Relaxed point defects in Ag2Ga3Mg2NaS8 (P2)

Each is one defect in a periodic cell, named by the atoms that it adds and removes. Nearby atoms may have rearranged, and its site needn't be the most stable one. Unless it was free, the lattice is the bulk crystal's, which may come from another functional.

S in place of one Ga atom (Ag8Ga11Mg8Na4S33, charge +2, atomic moments summing to 0.7 μB), loosely relaxed in r2SCAN:
64
Lattice="0.0429 0 -11.469 0.0214 -10.8605 -5.7345 -11.4415 0 -5.7316" pbc="T T T"
Ag -11.299 -8.329 -20.131
S -7.016 -9.287 -18.466
S -9.917 -6.964 -18.448
Ga -2.782 -8.337 -17.176
Ga -11.395 -5.637 -17.233
Na -8.555 -2.842 -17.23
Ga -8.454 -8.22 -17.127
Ga -5.678 -5.568 -17.146
S -7.106 -6.854 -15.85
S -9.711 -9.563 -15.801
S -10.126 -4.441 -15.753
S -4.023 -9.573 -15.733
S -4.461 -4.322 -15.691
S -7.283 -1.147 -15.543
Ag -11.381 -8.315 -14.397
S -8.625 -0.062 -14.44
Ag -5.635 -8.27 -14.33
Mg -8.586 -5.674 -14.253
Mg -2.832 -5.624 -14.32
Mg -5.719 -2.784 -14.24
S -9.986 -1.146 -13.359
S -4.279 -1.246 -13.144
S -7.311 -9.561 -12.922
S -1.586 -9.523 -12.945
S -7.017 -4.354 -12.865
S -1.202 -4.391 -12.925
S -9.999 -7.018 -12.661
S -4.249 -6.909 -12.702
Ag -5.57 -10.814 -11.607
Ag -0.08 -0.249 -11.612
Ga -8.511 -8.335 -11.481
Ga -2.816 -8.286 -11.492
Ga -5.72 -5.602 -11.453
Na -2.897 -2.802 -11.512
Na -8.647 -2.675 -11.48
Ag -0.033 -10.817 -11.395
Ag -5.698 -0.008 -11.404
S -7.162 -6.971 -10.204
S -1.405 -6.942 -10.24
S -9.872 -9.727 -10.136
S -4.044 -9.525 -10.045
S -10.165 -4.387 -10.026
S -4.453 -4.423 -9.998
S -7.124 -1.33 -9.827
S -1.465 -1.35 -9.835
Mg -0.043 -2.896 -8.734
Ag -5.542 -8.166 -8.579
Mg -2.823 -5.666 -8.603
Mg -8.569 -5.64 -8.592
Mg -5.693 -2.816 -8.599
Ga -8.541 -0.079 -8.628
Ga -2.833 -0.096 -8.574
S -4.213 -1.383 -7.362
S -9.937 -1.345 -7.42
S -1.612 -9.531 -7.195
S -6.952 -4.404 -7.18
S -1.192 -4.416 -7.192
S -4.209 -6.882 -6.886
Ga 0.022 -5.636 -5.706
Na -2.815 -2.852 -5.711
S -1.431 -6.952 -4.449
S -1.44 -1.322 -4.089
Mg 0.01 -2.804 -2.871
Ga -2.853 -0.057 -2.885

Na in place of one S atom (Ag8Ga12Mg8Na5S31, charge +1), relaxed in r2SCAN:
64
Lattice="0.0429 0 -11.469 0.0214 -10.8605 -5.7345 -11.4415 0 -5.7316" pbc="T T T"
Na -10.478 -10.082 -20.279
S -7.29 -9.335 -18.719
S -9.915 -6.901 -18.437
Ga -2.842 -8.302 -17.263
Ga -5.676 -5.583 -17.269
Ga -11.395 -5.553 -17.186
Ga -8.536 -8.275 -17.125
S -7.102 -6.89 -15.968
S -4.06 -9.57 -15.843
S -9.752 -9.548 -15.758
S -4.387 -4.391 -15.824
S -10.099 -4.336 -15.775
S -6.962 -1.269 -15.48
Ga -2.751 -10.857 -14.427
Mg -11.322 -2.748 -14.36
Ag -5.685 -8.324 -14.345
Ag -11.346 -8.191 -14.334
Mg -8.515 -5.622 -14.33
Mg -2.864 -5.601 -14.332
Mg -5.529 -2.852 -14.341
Ag -0.455 -7.637 -14.028
Ga -7.821 -0.567 -13.6
S -4.127 -1.337 -13.093
S -6.884 -4.37 -12.96
S -9.806 -1.353 -12.987
S -7.384 -9.519 -12.925
S -1.558 -9.539 -12.878
S -1.247 -4.36 -12.887
S -9.95 -6.835 -12.752
S -4.23 -6.951 -12.719
Ag -5.624 -10.852 -11.671
Ag -11.053 -10.523 -11.65
Ga -11.41 -5.56 -11.568
Ag -5.774 -0.165 -11.65
Ga -9.068 -8.726 -11.415
Ga -2.826 -8.278 -11.448
Ga -5.756 -5.677 -11.449
Ag -11.405 -0.101 -11.392
Na -8.571 -3.046 -11.334
Na -2.686 -2.645 -11.298
S -7.273 -6.985 -10.325
S -1.403 -6.902 -10.228
S -4.048 -9.566 -10.058
S -4.429 -4.397 -10.075
S -10.278 -4.457 -9.928
S -7.155 -1.333 -9.927
S -1.081 -0.999 -9.847
Ag -5.648 -8.098 -8.807
Mg -8.512 -5.672 -8.665
Mg -5.671 -2.784 -8.693
Mg -2.832 -5.597 -8.623
Ga -8.478 -0.059 -8.622
S -4.156 -1.317 -7.528
S -9.897 -1.315 -7.394
S -1.225 -4.282 -7.253
S -1.598 -9.481 -7.216
S -6.957 -4.346 -7.24
S -4.267 -6.909 -7.033
Na -2.838 -2.73 -5.754
Na -8.476 -2.721 -5.685
S -1.517 -6.841 -4.605
S -1.436 -1.32 -4.06
Ga -2.824 -0.026 -2.874
Mg 0.01 -2.769 -2.819

Na in place of one S atom (Ag8Ga12Mg8Na5S31, charge +3), relaxed in r2SCAN:
64
Lattice="0.0429 0 -11.469 0.0214 -10.8605 -5.7345 -11.4415 0 -5.7316" pbc="T T T"
S -7.251 -9.252 -18.659
S -9.948 -6.896 -18.407
Ga -2.877 -8.314 -17.205
Ga -5.663 -5.586 -17.219
Ga -8.551 -8.224 -17.103
S -7.136 -6.848 -15.906
S -4.109 -9.603 -15.813
S -9.787 -9.527 -15.758
S -4.382 -4.376 -15.802
S -10.17 -4.251 -15.813
Na -9.853 -0.246 -15.763
S -7.168 -1.243 -15.447
Ag -11.407 -8.203 -14.417
Mg -2.794 -5.617 -14.374
Mg -8.553 -5.451 -14.428
Mg -5.585 -2.806 -14.402
Ag -5.714 -8.288 -14.335
Mg -11.388 -2.808 -14.256
Ag -0.287 -7.954 -14.015
Ga -7.823 -0.482 -13.457
S -4.244 -1.268 -13.127
S -9.889 -1.201 -13.085
S -6.918 -4.302 -12.951
S -1.264 -4.334 -12.912
S -7.276 -9.645 -12.835
S -1.621 -9.612 -12.829
S -4.226 -6.915 -12.766
S -9.964 -6.829 -12.824
Ga -8.171 -7.85 -11.985
Ag -5.849 -0.185 -11.57
Ga -2.845 -8.275 -11.477
Ga -5.586 -5.495 -11.54
Ga -0.007 -5.534 -11.474
Na -8.679 -2.928 -11.407
Na -2.779 -2.661 -11.39
S -7.103 -6.851 -10.302
S -1.447 -6.88 -10.249
S -4.116 -9.538 -10.102
S -4.39 -4.332 -10.042
S -10.235 -4.436 -9.916
S -7.262 -1.323 -9.856
S -1.241 -1.157 -9.751
Ga -2.897 -10.852 -8.655
Ag -5.578 -8.144 -8.708
Mg -5.723 -2.783 -8.679
Mg -8.581 -5.669 -8.594
Mg -2.84 -5.621 -8.597
Ga -8.617 -0.025 -8.62
Ga -2.86 -0.017 -8.614
Mg -11.422 -2.756 -8.51
S -4.231 -1.367 -7.465
S -1.709 -9.382 -7.306
S -6.924 -4.438 -7.28
S -1.21 -4.389 -7.176
S -9.93 -1.264 -7.247
S -4.255 -6.893 -6.966
Na -8.394 -2.865 -5.779
Ga -0.003 -5.583 -5.693
Na -2.798 -2.736 -5.738
Ag -5.6 -0.275 -5.703
Ag -0.004 -0.16 -5.653
S -1.419 -6.994 -4.516
S -1.455 -1.306 -3.991
Ag -0.563 -0.37 -0.502

Na in place of one S atom (Ag8Ga12Mg8Na5S31, charge -1), relaxed in r2SCAN:
64
Lattice="0.0429 0 -11.469 0.0214 -10.8605 -5.7345 -11.4415 0 -5.7316" pbc="T T T"
Ag -10.445 -10.645 -22.238
Na -8.957 -8.652 -20.474
S -7.364 -9.643 -18.606
S -9.894 -6.91 -18.492
Ga -2.771 -8.334 -17.274
Ga -8.469 -8.363 -17.175
Ga -5.632 -5.616 -17.226
S -7.16 -6.839 -15.983
S -10.232 -4.261 -15.886
S -9.786 -9.557 -15.784
S -3.997 -9.461 -15.75
S -4.343 -4.451 -15.768
S -7.014 -1.534 -15.518
Ga -8.938 -0.587 -14.626
Mg -8.527 -5.377 -14.45
Ga -2.753 -10.858 -14.377
Ag -5.736 -8.246 -14.385
Ag -11.366 -8.25 -14.29
Mg -2.819 -5.722 -14.349
Mg -5.51 -2.843 -14.281
Ag -0.385 -7.94 -14.107
S -4.14 -1.303 -13.061
S -7.379 -9.49 -12.976
S -6.795 -4.44 -12.955
S -1.265 -4.394 -12.959
S -9.996 -6.584 -12.938
S -9.884 -1.843 -12.941
S -1.542 -9.625 -12.786
S -4.217 -6.994 -12.679
Ga -9.271 -8.629 -11.828
Ga 0.009 -5.592 -11.521
Ag -11.255 -0.317 -11.528
Ag -5.672 -0.093 -11.457
Ga -2.843 -8.363 -11.414
Ga -5.702 -5.692 -11.408
Na -2.7 -2.698 -11.376
Na -8.357 -3.073 -11.318
S -7.261 -6.897 -10.249
S -1.405 -6.938 -10.243
S -4.109 -9.563 -9.996
S -4.396 -4.392 -10.038
S -10.261 -4.356 -9.936
S -1.238 -1.065 -9.872
S -7.15 -1.345 -9.815
Ag -5.864 -8.292 -8.624
Mg -2.869 -5.696 -8.619
Mg -8.493 -5.508 -8.634
Mg -0.096 -2.782 -8.608
Mg -5.618 -2.75 -8.635
Ga -8.54 -0.06 -8.608
S -4.222 -1.224 -7.442
S -10.039 -1.16 -7.318
S -1.53 -9.567 -7.152
S -6.876 -4.338 -7.21
S -1.407 -4.32 -7.21
S -4.281 -6.982 -7.011
Ga 0.015 -5.461 -5.839
Na -8.533 -2.72 -5.845
Ag -5.873 -0.148 -5.782
Na -2.926 -2.682 -5.701
S -1.409 -6.885 -4.606
S -1.453 -1.274 -4.082
Mg -0.017 -2.686 -2.805
Ga -2.827 -0.006 -2.834

Na in place of one S atom (Ag8Ga12Mg8Na5S31, charge -3), relaxed in r2SCAN:
64
Lattice="0.0429 0 -11.469 0.0214 -10.8605 -5.7345 -11.4415 0 -5.7316" pbc="T T T"
Ag -10.579 -10.794 -22.376
S -9.626 -7.18 -18.884
S -7.07 -9.64 -18.478
Ga -8.382 -8.335 -17.321
Ga -2.79 -8.339 -17.227
Ga -5.657 -5.593 -17.183
Ga -11.04 -5.686 -16.974
S -7.234 -6.741 -15.982
S -9.729 -9.411 -15.808
S -4.066 -9.414 -15.701
S -4.356 -4.448 -15.716
S -9.863 -3.535 -15.509
S -6.932 -1.369 -15.433
Ga -9.219 -1.179 -14.98
Ag -5.854 -8.166 -14.371
Mg -8.547 -5.241 -14.428
Ga -2.864 -10.825 -14.321
Mg -2.749 -5.694 -14.293
Mg -5.524 -2.823 -14.251
Ag -0.308 -7.973 -14.056
S -7.486 -9.505 -13.026
S -10.023 -6.58 -12.988
S -1.126 -4.512 -12.989
S -4.049 -1.44 -12.979
S -6.824 -4.363 -12.9
S -1.715 -9.514 -12.781
S -9.996 -1.348 -12.79
S -4.26 -6.969 -12.703
Ga -9.595 -8.819 -12.075
Na -8.499 -2.916 -11.466
Ag -0.016 -10.807 -11.375
Ga -5.672 -5.651 -11.423
Na -2.478 -2.858 -11.403
Ag -5.535 -0.209 -11.383
Ga -2.996 -8.341 -11.298
S -7.12 -6.952 -10.306
S -1.646 -7.013 -10.104
S -4.362 -4.335 -10.066
S -4.229 -9.692 -9.978
S -10.198 -4.385 -10.036
S -7.151 -1.395 -9.856
S -1.378 -1.099 -9.75
Na -8.591 -9.191 -9.186
Mg -8.412 -5.629 -8.769
Mg -5.614 -2.767 -8.674
Ga -8.568 -0.064 -8.742
Ag -0.038 -8.281 -8.574
Ag -5.765 -8.213 -8.57
Mg -2.926 -5.667 -8.587
Mg -0.134 -2.605 -8.302
S -10.03 -1.25 -7.496
S -4.31 -1.232 -7.398
S -6.85 -4.375 -7.267
S -1.433 -4.309 -7.15
S -1.604 -9.627 -7.115
S -4.259 -6.935 -6.936
Na -8.295 -2.549 -5.984
Ag -5.99 -0.091 -5.858
Ga 0.006 -5.513 -5.84
Na -2.989 -2.68 -5.672
S -1.393 -6.929 -4.586
S -1.484 -1.292 -4.072
Mg -0.056 -2.825 -2.869
Ga -2.891 -0.069 -2.817

Na in place of one S atom (Ag8Ga12Mg8Na5S31, charge +2, atomic moments summing to 0.6 μB), loosely relaxed in r2SCAN:
64
Lattice="0.0429 0 -11.469 0.0214 -10.8605 -5.7345 -11.4415 0 -5.7316" pbc="T T T"
S -7.26 -9.267 -18.681
S -9.94 -6.912 -18.417
Ga -2.906 -8.308 -17.187
Ga -5.678 -5.586 -17.241
Na -8.358 -2.882 -17.177
Ga -8.548 -8.246 -17.102
S -7.12 -6.873 -15.937
Na -9.705 -0.089 -15.914
S -4.15 -9.581 -15.787
S -4.401 -4.378 -15.799
S -10.152 -4.314 -15.767
S -9.756 -9.549 -15.73
S -7.113 -1.248 -15.43
Ga -2.82 -10.853 -14.375
Ag -11.364 -8.198 -14.386
Mg -5.575 -2.816 -14.36
Mg -8.545 -5.554 -14.322
Mg -2.835 -5.624 -14.34
Mg -11.39 -2.795 -14.292
Ag -5.843 -8.354 -14.211
Ag -0.246 -7.959 -14.075
Ga -7.844 -0.483 -13.467
S -4.215 -1.265 -13.113
S -9.907 -1.173 -13.133
S -1.273 -4.353 -12.881
S -6.919 -4.256 -12.9
S -1.616 -9.593 -12.838
S -10.058 -6.829 -12.75
S -7.391 -9.825 -12.687
S -4.257 -6.92 -12.738
Ga -7.918 -7.659 -12.342
Ag -5.85 -0.193 -11.581
Ga -2.847 -8.265 -11.476
Ga 0.009 -5.558 -11.456
Ga -5.634 -5.502 -11.467
Na -8.766 -2.935 -11.416
Na -2.76 -2.631 -11.364
S -7.13 -6.861 -10.304
S -1.437 -6.902 -10.228
S -4.106 -9.539 -10.094
S -4.363 -4.32 -10.04
S -10.282 -4.452 -9.914
S -7.27 -1.365 -9.893
S -1.19 -1.091 -9.775
Ag -5.606 -8.122 -8.736
Mg -5.721 -2.789 -8.695
Ga -2.884 -10.832 -8.642
Mg -8.577 -5.673 -8.636
Mg -2.826 -5.601 -8.589
Ga -8.582 -0.071 -8.594
S -4.191 -1.38 -7.512
S -1.713 -9.366 -7.286
S -6.945 -4.412 -7.279
S -9.932 -1.356 -7.271
S -1.258 -4.318 -7.165
S -4.263 -6.892 -6.982
Ga -0.049 -5.589 -5.722
Na -2.837 -2.705 -5.705
Ag -5.543 -0.292 -5.74
Ag 0.018 -0.144 -5.665
S -1.481 -6.97 -4.499
S -1.44 -1.278 -3.991
Mg -0.011 -2.795 -2.788
Ag -0.496 -0.336 -0.545

Na in place of one S atom (Ag8Ga12Mg8Na5S31, charge -2, atomic moments summing to 0.7 μB), loosely relaxed in r2SCAN:
64
Lattice="0.0429 0 -11.469 0.0214 -10.8605 -5.7345 -11.4415 0 -5.7316" pbc="T T T"
Na -9.899 -9.529 -19.708
S -7.289 -9.646 -18.602
S -9.647 -6.98 -18.63
Ga -2.772 -8.341 -17.281
Ga -8.342 -8.304 -17.237
Ga -5.652 -5.609 -17.247
Ga -11.085 -5.67 -16.787
S -7.163 -6.76 -15.95
S -4.055 -9.47 -15.793
S -9.725 -9.438 -15.796
S -4.402 -4.394 -15.788
S -9.786 -3.542 -15.595
S -6.861 -1.288 -15.546
Ga -9.067 -1.281 -15.072
Ga -2.744 -10.77 -14.426
Ag -5.768 -8.227 -14.399
Mg -2.881 -5.661 -14.367
Mg -8.607 -5.354 -14.394
Mg -5.573 -2.81 -14.277
Ag -0.599 -7.206 -13.614
S -7.391 -9.521 -12.987
S -1.132 -4.611 -13.011
S -4.074 -1.444 -12.993
S -1.626 -9.399 -12.874
S -9.969 -6.8 -12.883
S -6.903 -4.346 -12.919
S -10.016 -1.241 -12.931
S -4.287 -6.98 -12.719
Ga -11.402 -5.597 -11.59
Ga -8.972 -8.623 -11.458
Ga -5.739 -5.671 -11.482
Na -8.513 -2.768 -11.479
Ag -5.673 -0.147 -11.522
Na -2.485 -2.862 -11.417
Ag -0.067 -10.803 -11.337
Ga -2.994 -8.372 -11.335
Ag -10.536 -10.704 -11.012
S -7.188 -7.042 -10.362
S -1.67 -7.039 -10.122
S -10.162 -4.389 -10.092
S -4.398 -4.376 -10.127
S -4.185 -9.739 -10.001
S -1.217 -1.017 -9.876
S -7.14 -1.329 -9.808
Mg -8.447 -5.689 -8.784
Mg -5.572 -2.753 -8.727
Ga -8.58 -0.026 -8.671
Ag -5.851 -8.356 -8.639
Ag -0.035 -8.259 -8.617
Mg -2.959 -5.687 -8.611
Mg -0.107 -2.613 -8.414
S -4.093 -1.299 -7.513
S -6.81 -4.426 -7.369
S -10.029 -1.248 -7.438
S -1.323 -4.375 -7.26
S -1.543 -9.64 -7.124
S -4.303 -7 -7.001
Na -8.168 -2.58 -6.093
Ag -5.751 -0.123 -6.015
Na -2.859 -2.765 -5.72
S -1.428 -6.92 -4.609
S -1.448 -1.348 -4.052
Mg 0.001 -2.88 -2.859
Ga -2.848 -0.093 -2.801

Ag in place of one S atom (Ag9Ga12Mg8Na4S31, charge +1), loosely relaxed in r2SCAN:
64
Lattice="0.0429 0 -11.469 0.0214 -10.8605 -5.7345 -11.4415 0 -5.7316" pbc="T T T"
Ag -10.162 -10.218 -21.186
S -7.097 -9.465 -18.549
S -9.888 -6.928 -18.461
Ga -8.506 -8.309 -17.179
Ga -2.846 -8.265 -17.222
Ga -11.381 -5.605 -17.207
Ga -5.693 -5.577 -17.201
Na -8.487 -2.775 -17.112
S -7.124 -6.925 -15.947
S -9.749 -9.556 -15.781
S -4.047 -9.483 -15.754
S -10.118 -4.422 -15.724
S -4.42 -4.409 -15.729
S -6.934 -1.292 -15.563
Ga -2.77 -10.822 -14.384
Ag -11.327 -8.195 -14.372
Mg -11.371 -2.764 -14.403
Ag -5.756 -8.297 -14.257
Mg -8.555 -5.738 -14.263
Mg -2.829 -5.646 -14.307
Mg -5.613 -2.85 -14.26
Ag -0.12 -8.01 -14.226
Ga -8.089 -0.135 -14.113
S -9.965 -1.055 -13.308
S -4.133 -1.358 -13.095
S -1.579 -9.518 -12.877
S -6.994 -4.384 -12.9
S -1.204 -4.382 -12.908
S -7.428 -9.538 -12.836
S -4.26 -6.926 -12.695
S -9.975 -6.987 -12.636
Ga -2.851 -8.283 -11.457
Ga -11.402 -5.588 -11.521
Na -8.669 -2.694 -11.536
Ga -5.78 -5.657 -11.439
Ag -5.576 -0.209 -11.422
Na -2.74 -2.734 -11.334
Ga -8.849 -8.603 -11.215
S -7.248 -6.992 -10.221
S -1.416 -6.911 -10.241
S -4.112 -9.568 -10.097
S -10.188 -4.365 -10.036
S -4.474 -4.414 -10.034
S -1.191 -1.042 -9.866
S -7.177 -1.321 -9.849
Ag -5.63 -8.159 -8.685
Mg -8.535 -5.601 -8.639
Mg -2.833 -5.615 -8.616
Mg -5.705 -2.785 -8.649
Ga -8.523 -0.04 -8.595
S -4.115 -1.369 -7.523
S -9.904 -1.382 -7.403
S -1.716 -9.4 -7.313
S -6.963 -4.343 -7.184
S -1.2 -4.325 -7.241
S -4.26 -6.861 -6.977
Ag -5.628 -0.094 -5.983
Na -2.851 -2.804 -5.716
Ag 0.014 -0.089 -5.689
S -1.453 -6.888 -4.539
S -1.446 -1.306 -4.082
Mg 0.001 -2.797 -2.881
Ga -2.903 -0.043 -2.926
Ag -0.215 -0.167 -0.522

Ag in place of one S atom (Ag9Ga12Mg8Na4S31, charge +3), loosely relaxed in r2SCAN:
64
Lattice="0.0429 0 -11.469 0.0214 -10.8605 -5.7345 -11.4415 0 -5.7316" pbc="T T T"
Ag -11.31 -8.584 -20.015
S -7.334 -9.273 -18.725
S -9.949 -6.934 -18.329
Ga -2.892 -8.467 -17.272
Ga -11.352 -5.535 -17.092
Ga -5.577 -5.528 -17.144
Na -8.341 -2.822 -17.147
Ga -8.521 -8.359 -17.028
S -7.093 -6.88 -15.947
S -4.111 -9.57 -15.791
S -9.86 -9.48 -15.654
S -10.112 -4.284 -15.727
S -4.406 -4.282 -15.702
S -7.048 -1.192 -15.537
Ga -8.499 -10.852 -14.357
Mg -2.856 -5.597 -14.417
Mg -8.457 -5.518 -14.394
Mg -11.364 -2.642 -14.389
Ga -8.506 -0.011 -14.353
Ag -5.605 -8.187 -14.334
Mg -5.654 -2.65 -14.272
Ag -11.353 -8.006 -14.172
S -9.864 -1.283 -13.099
S -4.099 -1.221 -13.138
S -7.254 -9.489 -12.963
S -1.641 -9.546 -12.952
S -1.078 -4.362 -13.035
S -6.963 -4.263 -12.923
S -4.183 -6.829 -12.747
S -9.791 -6.724 -12.633
Ga -5.71 -5.539 -11.555
Ag -5.746 -0.056 -11.632
Ag -11.354 -0.005 -11.57
Ga -8.473 -8.361 -11.474
Ga -2.812 -8.252 -11.532
Na -2.892 -2.805 -11.43
Na -8.688 -2.876 -11.333
S -7.139 -6.895 -10.302
S -4.082 -9.511 -10.163
S -1.425 -6.869 -10.239
S -9.769 -9.566 -10.105
S -4.54 -4.336 -10.067
S -1.407 -1.259 -9.909
S -7.195 -1.229 -9.931
Ag -11.212 -5.825 -8.855
Ga -2.849 -10.812 -8.741
Ag -5.489 -8.126 -8.709
Mg -2.986 -5.594 -8.729
Mg -5.78 -2.722 -8.67
Ga -2.868 -0.074 -8.67
Mg -7.794 -6.541 -7.973
S -4.212 -1.382 -7.458
S -1.35 -4.314 -7.382
S -9.758 -1.345 -7.328
S -1.563 -9.5 -7.25
S -6.877 -4.451 -7.195
S -4.21 -6.895 -6.944
Ga -0.452 -6.1 -6.498
Ag -5.696 -0.169 -5.881
Ag -11.386 -0.159 -5.838
Na -2.826 -2.75 -5.713
S -1.433 -6.957 -4.648
S -1.4 -1.189 -4.163
Mg -0.383 -2.125 -2.295

Ag in place of one S atom (Ag9Ga12Mg8Na4S31, charge -1), loosely relaxed in r2SCAN:
64
Lattice="0.0429 0 -11.469 0.0214 -10.8605 -5.7345 -11.4415 0 -5.7316" pbc="T T T"
Ag -9.913 -9.635 -21.477
S -7.297 -9.616 -18.523
S -9.895 -6.93 -18.437
Ga -11.384 -5.571 -17.254
Ga -8.483 -8.322 -17.161
Ga -2.775 -8.302 -17.233
Ga -5.641 -5.601 -17.24
S -7.133 -6.835 -15.962
S -10.185 -4.225 -15.89
S -9.777 -9.553 -15.78
S -3.979 -9.505 -15.756
S -4.374 -4.387 -15.793
S -7.199 -1.319 -15.368
Mg -8.478 -5.333 -14.469
Ga -8.482 -10.855 -14.353
Ag -11.322 -8.182 -14.352
Ag -5.68 -8.237 -14.398
Mg -2.782 -5.666 -14.397
Mg -5.581 -2.707 -14.349
Ag -0.127 -8.129 -14.14
Ga -8.876 -0.187 -14.081
S -4.133 -1.281 -13.072
S -7.308 -9.467 -12.977
S -9.943 -6.571 -12.985
S -6.76 -4.368 -12.984
S -1.221 -4.384 -12.976
S -1.556 -9.627 -12.791
S -9.882 -1.801 -12.791
S -4.161 -6.948 -12.736
Ga -8.869 -8.262 -11.682
Ag -0.142 -0.305 -11.677
Ga -11.395 -5.538 -11.561
Ga -5.631 -5.635 -11.477
Ag -11.335 -0.29 -11.469
Ga -2.822 -8.326 -11.442
Na -2.74 -2.774 -11.422
Ag -5.65 -0.123 -11.425
Na -8.325 -3.123 -11.254
S -7.168 -6.914 -10.371
S -1.397 -6.901 -10.262
S -4.105 -9.513 -10.015
S -4.39 -4.381 -10.012
S -10.211 -4.472 -9.937
S -7.136 -1.332 -9.798
S -1.369 -1.242 -9.748
Mg -8.503 -5.745 -8.653
Ga -2.842 -10.856 -8.612
Ag -5.921 -8.3 -8.646
Mg -2.852 -5.694 -8.612
Mg -11.405 -2.767 -8.612
Mg -5.649 -2.766 -8.601
Ga -2.839 -0.013 -8.56
Mg 0.02 -2.804 -8.543
S -9.924 -1.297 -7.415
S -4.29 -1.231 -7.358
S -1.573 -9.463 -7.241
S -6.933 -4.401 -7.244
S -1.341 -4.369 -7.201
S -4.284 -6.985 -7.006
Na -8.439 -2.678 -5.768
Na -2.855 -2.706 -5.74
Ag -5.91 -0.146 -5.667
S -1.365 -6.944 -4.559
S -1.462 -1.302 -4.038

Ag in place of one S atom (Ag9Ga12Mg8Na4S31, charge -3), relaxed in r2SCAN:
64
Lattice="0.0429 0 -11.469 0.0214 -10.8605 -5.7345 -11.4415 0 -5.7316" pbc="T T T"
Ag -10.472 -10.857 -22.421
Ag -9.738 -8.888 -20.807
S -9.46 -7.277 -18.996
S -7.146 -9.897 -18.56
Ga -8.396 -8.486 -17.367
Ga -5.729 -5.646 -17.258
Ga -11.042 -6.103 -16.776
S -7.236 -6.877 -16.048
S -9.758 -9.506 -15.838
S -4.025 -9.456 -15.756
S -4.447 -4.409 -15.844
S -10.129 -3.998 -15.747
S -7.133 -1.439 -15.475
Mg -8.583 -5.339 -14.494
Ga -2.733 -10.769 -14.352
Ag -5.808 -8.223 -14.401
Mg -2.866 -5.656 -14.441
Ga -8.85 -0.26 -14.354
Mg -5.586 -2.783 -14.326
Ag -0.526 -7.224 -13.626
S -10.056 -6.67 -13.054
S -1.15 -4.657 -13.093
S -7.428 -9.506 -12.974
S -6.837 -4.402 -13.009
S -4.024 -1.514 -13.026
S -1.597 -9.382 -12.822
S -4.24 -6.975 -12.762
S -9.957 -1.565 -12.799
Ga -9.056 -8.382 -11.657
Ga -5.629 -5.626 -11.515
Na -8.359 -2.965 -11.41
Na -2.395 -2.932 -11.424
Ag -5.495 -0.293 -11.38
Ga -2.989 -8.352 -11.322
S -7.061 -6.979 -10.436
S -10.161 -4.434 -10.091
S -4.42 -4.257 -10.103
S -4.18 -9.766 -10.015
S -1.85 -6.97 -9.977
S -7.178 -1.339 -9.776
S -1.264 -1.07 -9.815
Mg -8.361 -5.682 -8.875
Ag -5.923 -8.442 -8.684
Ag -0.08 -8.29 -8.7
Mg -5.623 -2.706 -8.631
Ga -8.611 -0.029 -8.64
Mg -3.074 -5.573 -8.514
Mg -0.01 -2.685 -8.503
S -10.064 -1.245 -7.394
S -4.197 -1.197 -7.434
S -6.899 -4.372 -7.311
S -1.4 -4.292 -7.208
S -1.568 -9.641 -7.133
S -4.388 -7.027 -7.017
Ga -0.007 -5.546 -5.897
Na -8.489 -2.723 -5.868
Ga -2.84 -8.334 -5.836
Ag -5.947 -0.22 -5.819
Ag -0.037 -0.072 -5.782
Na -2.908 -2.671 -5.695
S -1.438 -6.922 -4.654
S -1.406 -1.331 -4.059
Mg -0.007 -2.907 -2.863
Ga -2.831 -0.107 -2.821

Ag in place of one S atom (Ag9Ga12Mg8Na4S31, charge +2, atomic moments summing to 0.6 μB), loosely relaxed in r2SCAN:
64
Lattice="0.0429 0 -11.469 0.0214 -10.8605 -5.7345 -11.4415 0 -5.7316" pbc="T T T"
S -7.302 -9.354 -18.721
S -9.951 -6.932 -18.404
Ga -2.858 -8.398 -17.265
Na -8.411 -2.835 -17.176
Ga -8.521 -8.339 -17.112
Ga -11.334 -5.571 -17.106
Ga -5.589 -5.554 -17.138
S -7.118 -6.891 -15.955
S -9.803 -9.555 -15.755
S -4.09 -9.594 -15.819
S -10.113 -4.321 -15.72
S -4.431 -4.312 -15.674
S -7.1 -1.217 -15.567
Ag -11.406 -8.228 -14.358
Ag -5.62 -8.247 -14.378
Ag 0.04 -8.151 -14.438
Mg -2.85 -5.655 -14.399
Ga -8.534 -0.011 -14.358
Mg -8.509 -5.602 -14.323
Mg -11.378 -2.682 -14.332
Mg -5.731 -2.691 -14.282
S -9.832 -1.33 -13.081
S -4.168 -1.263 -13.145
S -7.276 -9.512 -12.963
S -1.573 -9.491 -12.985
S -1.075 -4.402 -13.026
S -6.993 -4.299 -12.878
S -9.947 -6.927 -12.753
S -4.218 -6.877 -12.752
Ag -11.391 -0.069 -11.608
Ag -5.746 -0.105 -11.571
Ga -8.566 -8.35 -11.524
Ga -2.808 -8.274 -11.542
Ga -5.681 -5.552 -11.524
Na -2.855 -2.791 -11.451
Na -8.799 -3.004 -11.239
S -7.157 -6.916 -10.345
S -1.419 -6.888 -10.259
S -4.074 -9.507 -10.136
S -9.809 -9.519 -10.049
S -4.448 -4.392 -10.029
S -7.201 -1.322 -9.927
S -1.396 -1.276 -9.87
Ag -10.953 -5.196 -9.112
Ga -2.875 -10.831 -8.688
Ag -5.584 -8.151 -8.712
Mg -5.701 -2.744 -8.678
Mg -2.838 -5.62 -8.612
Ga -8.496 -0.019 -8.645
Ga -2.826 -0.047 -8.646
Mg -7.866 -6.393 -8.09
S -4.216 -1.326 -7.443
S -1.221 -4.329 -7.263
S -9.813 -1.306 -7.344
S -1.597 -9.539 -7.231
S -6.86 -4.411 -7.186
S -4.246 -6.906 -6.969
Ga -0.013 -5.6 -5.829
Ag -11.404 -0.121 -5.796
Ag -5.702 -0.137 -5.834
Na -2.853 -2.801 -5.747
S -1.546 -6.947 -4.579
S -1.467 -1.201 -4.181
Mg -0.293 -2.267 -2.483
